Relaxed structures from a DFT study of atomic O adsorbed on dried amorphous SiO2, with strained, exposed Si and 1.4 free OH per nm²

They can include metastable forms and reference structures, such as a clean host or a free molecule. Learned potentials proposed many of the starting structures, and made any amorphous part.

A slab (H8O59Si29), relaxed in r2SCAN+rVV10 with the first 34 atoms held:
96
Lattice="12.0481 0 0 -0.1842 12.0409 0 0 0 27" pbc="T T F"
H 6.495 8.504 5
H 1.397 2.37 5.221
H 5.891 4.253 5.189
H 11.44 11.547 5.236
O 0.269 11.591 5.618
O 0.771 2.226 5.933
O 8.161 3.645 6.092
H 10.633 4.226 6.212
Si 6.606 3.958 6.436
Si 6.571 8.685 6.449
Si 0.771 0.764 6.654
O 7.192 10.182 6.744
H 2.94 4.14 6.884
Si 9.444 3.98 7.027
O 5.941 2.668 7.147
O 7.549 7.546 7.092
O 5.076 8.57 7.086
O 2.237 0.405 7.21
O 6.488 5.182 7.481
O 9.145 0.083 7.704
O 11.695 0.874 7.784
O 9.067 5.368 7.81
O 3.884 10.753 7.875
O 9.703 2.679 7.951
Si 7.654 6.183 7.968
Si 7.948 10.878 8
Si 3.326 0.06 8.346
Si 10.2 1.178 8.301
Si 4.285 9.267 8.312
O 8.806 9.659 8.647
O 2.967 8.441 8.835
O 6.863 11.426 9.101
O 5.329 9.28 9.562
O 2.308 11.819 9.685
Si 2.953 4.28 8.356
O 3 5.877 8.501
Si 5.341 2.516 8.647
O 4.483 1.148 8.654
O 4.325 3.709 8.997
O 1.732 3.609 9.217
O 7.38 6.415 9.544
Si 2.856 7.03 9.593
O 6.554 2.658 9.724
O 10.396 1.046 9.876
O 1.417 6.803 10.308
Si 9.171 9.525 10.25
O 9.129 3.206 10.618
O 4.135 7.064 10.605
O 9.044 7.997 10.743
O 10.604 10.127 10.678
Si 7.073 11.575 10.681
Si 1.345 3.288 10.776
Si 7.677 2.524 10.87
O 11.785 3.091 10.895
Si 5.035 8.391 10.928
O 8.013 0.933 10.977
Si 10.418 2.244 10.961
Si 7.739 7.059 10.979
O 8.05 10.361 11.064
Si 2.049 0.272 11.177
O 2.092 1.913 11.248
O 6.464 7.922 11.497
O 0.338 11.877 11.521
O 5.776 11.701 11.644
O 1.742 4.602 11.683
Si 1.219 6.157 11.789
O 4.196 9.299 11.952
Si 11.376 10.697 11.996
O 8.078 5.969 12.124
O 7.216 2.986 12.337
O 2.854 11.611 12.265
O 10.196 1.494 12.357
O 11.764 6.154 12.405
O 0.264 9.485 12.527
O 1.992 7.268 12.716
Si 3.593 10.359 13.007
O 10.265 11.223 13.118
Si 9.309 0.389 13.214
O 7.699 11.524 13.336
Si 6.078 11.865 13.27
Si 1.25 8.553 13.427
Si 8.337 5.965 13.724
Si 7.383 2.396 13.847
O 6.15 1.313 13.944
O 2.474 9.54 13.902
O 4.869 10.945 13.878
Si 11.391 6.48 13.978
O 9.778 6.642 14.035
O 8.744 1.578 14.243
O 8.532 4.426 14.376
O 7.108 6.741 14.415
O 0.193 7.81 14.443
O 7.267 3.757 14.8
H 11.292 4.517 15.038
O 11.864 5.285 14.961
H 6.945 6.611 15.351
